Relaxed surfaces of V9Nb16Si6Cr12Bi2Cs (P-6m2)

Miller indices refer to the conventional cell with roughly a = 4.9 Å, c = 36.6 Å. A slab's termination, or an adsorbate's site, needn't be the most stable one. Unless it was free, the lattice is the bulk crystal's, which may come from another functional.

A (0001) slab with Bi2Cr12CsNb14Si6V9 beyond the crystal's formula (Bi8Cr48Cs4Nb62Si24V36), relaxed in r2SCAN:
182
Lattice="4.8821 0 0 0 8.456 0 0 0 88.9184" pbc="T T F"
Cs 2.441 7.214 8.629
Bi 2.441 4.071 11.346
Bi 0 0.084 11.388
Nb 0 5.636 11.636
Nb 0 2.818 12.535
Nb 2.441 6.999 12.517
V 1.227 0.723 13.995
V 3.655 0.723 13.995
V 2.441 2.784 13.985
V 1.196 4.943 14.012
V 3.686 4.943 14.012
V 0 7.036 14.016
Nb 0 2.815 15.611
Nb 2.441 7.049 15.609
Si 0 0.009 16.12
Si 2.441 4.217 16.112
Nb 2.441 1.402 16.628
Nb 0 5.642 16.634
Cr 0 1.457 18.144
Cr 1.176 3.497 18.138
Cr 3.706 3.497 18.138
Cr 2.441 5.688 18.136
Cr 1.261 7.729 18.14
Cr 3.621 7.729 18.14
Nb 2.441 1.408 19.636
Nb 0 5.638 19.633
Si 0 0 20.16
Si 2.441 4.228 20.154
Nb 0 2.821 20.68
Nb 2.441 7.046 20.682
Cr 1.26 0.728 22.176
Cr 3.622 0.728 22.176
Cr 2.441 2.773 22.174
Cr 1.18 4.956 22.174
Cr 3.702 4.956 22.174
Cr 0 7.001 22.175
Nb 0 2.82 23.674
Nb 2.441 7.047 23.676
Si 0 0 24.197
Si 2.441 4.229 24.197
Nb 2.441 1.41 24.706
Nb 0 5.637 24.707
V 0 1.439 26.311
V 1.195 3.509 26.311
V 3.687 3.509 26.311
V 2.441 5.666 26.311
V 1.246 7.737 26.311
V 3.636 7.737 26.311
Nb 2.441 1.409 27.916
Nb 0 5.637 27.916
Si 0 0 28.425
Si 2.441 4.228 28.425
Nb 0 2.819 28.947
Nb 2.441 7.047 28.946
Cr 1.26 0.728 30.447
Cr 3.622 0.728 30.447
Cr 2.441 2.773 30.447
Cr 1.181 4.956 30.447
Cr 3.701 4.956 30.447
Cr 0 7.001 30.447
Nb 0 2.819 31.943
Nb 2.441 7.047 31.943
Si 0 0 32.465
Si 2.441 4.228 32.465
Nb 2.441 1.41 32.991
Nb 0 5.638 32.991
Cr 0 1.456 34.483
Cr 1.18 3.5 34.483
Cr 3.702 3.5 34.483
Cr 2.441 5.684 34.483
Cr 1.261 7.728 34.483
Cr 3.621 7.728 34.483
Nb 2.441 1.409 35.994
Nb 0 5.637 35.994
Si 0 0 36.518
Si 2.441 4.228 36.518
Nb 0 2.819 37.012
Nb 2.441 7.047 37.012
V 1.247 0.72 38.606
V 3.635 0.72 38.606
V 2.441 2.789 38.606
V 1.194 4.948 38.606
V 3.688 4.948 38.606
V 0 7.017 38.606
Nb 0 2.819 40.149
Nb 2.441 7.047 40.149
Nb 2.441 1.41 40.971
Nb 0 5.638 40.971
Bi 0 0 41.395
Bi 2.441 4.228 41.395
Cs 0 2.819 44.459
Cs 2.441 7.047 44.459
Bi 0 0 47.523
Bi 2.441 4.228 47.523
Nb 2.441 1.41 47.947
Nb 0 5.638 47.947
Nb 0 2.819 48.769
Nb 2.441 7.047 48.769
V 1.247 0.72 50.312
V 3.635 0.72 50.312
V 2.441 2.789 50.312
V 1.194 4.948 50.312
V 3.688 4.948 50.312
V 0 7.017 50.312
Nb 0 2.819 51.907
Nb 2.441 7.047 51.907
Si 0 0 52.401
Si 2.441 4.228 52.401
Nb 2.441 1.409 52.925
Nb 0 5.637 52.925
Cr 0 1.456 54.436
Cr 1.18 3.5 54.436
Cr 3.702 3.5 54.436
Cr 2.441 5.684 54.436
Cr 1.261 7.728 54.436
Cr 3.621 7.728 54.436
Nb 2.441 1.41 55.928
Nb 0 5.638 55.928
Si 0 0 56.454
Si 2.441 4.228 56.453
Nb 0 2.819 56.976
Nb 2.441 7.047 56.976
Cr 1.26 0.728 58.471
Cr 3.622 0.728 58.471
Cr 2.441 2.773 58.472
Cr 1.181 4.956 58.471
Cr 3.701 4.956 58.471
Cr 0 7.001 58.472
Nb 0 2.819 59.972
Nb 2.441 7.047 59.972
Si 0 0 60.493
Si 2.441 4.228 60.493
Nb 2.441 1.409 61.002
Nb 0 5.637 61.002
V 0 1.439 62.607
V 1.195 3.509 62.608
V 3.687 3.509 62.608
V 2.441 5.666 62.608
V 1.246 7.737 62.608
V 3.636 7.737 62.608
Nb 2.441 1.41 64.213
Nb 0 5.637 64.211
Si 0 0 64.721
Si 2.441 4.229 64.722
Nb 0 2.82 65.244
Nb 2.441 7.047 65.243
Cr 1.26 0.728 66.743
Cr 3.622 0.728 66.743
Cr 2.441 2.773 66.744
Cr 1.18 4.956 66.744
Cr 3.702 4.956 66.744
Cr 0 7.001 66.743
Nb 0 2.821 68.239
Nb 2.441 7.046 68.237
Si 0 0 68.758
Si 2.441 4.228 68.764
Nb 2.441 1.408 69.282
Nb 0 5.638 69.286
Cr 0 1.457 70.775
Cr 1.176 3.497 70.78
Cr 3.706 3.497 70.78
Cr 2.441 5.688 70.782
Cr 1.261 7.729 70.778
Cr 3.621 7.729 70.778
Nb 2.441 1.402 72.29
Nb 0 5.642 72.284
Si 0 0.009 72.799
Si 2.441 4.217 72.806
Nb 0 2.815 73.308
Nb 2.441 7.049 73.309
V 1.227 0.723 74.923
V 3.655 0.723 74.923
V 2.441 2.784 74.934
V 1.196 4.943 74.906
V 3.686 4.943 74.906
V 0 7.036 74.902
Nb 0 2.818 76.383
Nb 2.441 6.999 76.401
Nb 0 5.636 77.282
Bi 0 0.084 77.53
Bi 2.441 4.071 77.572
Cs 2.441 7.214 80.29
